Relaxed surfaces of Sb2GeTe4 (R-3m)

Miller indices refer to the conventional cell with roughly a = 4.2 Å, c = 40.1 Å. A slab's termination, or an adsorbate's site, needn't be the most stable one. Unless it was free, the lattice is the bulk crystal's, which may come from another functional.

A (0001) slab (1 Ge, 2 Sb and 4 Te atoms), relaxed in r2SCAN+rVV10:
7
Lattice="4.2595 0 0 -2.1298 3.6889 0 0 0 25.0561" pbc="T T F"
Te 0 0 7.149
Sb 0 2.459 8.837
Te 2.13 1.23 10.85
Ge 0 0 12.528
Te 0 2.459 14.206
Sb 2.13 1.23 16.219
Te 0 0 17.907
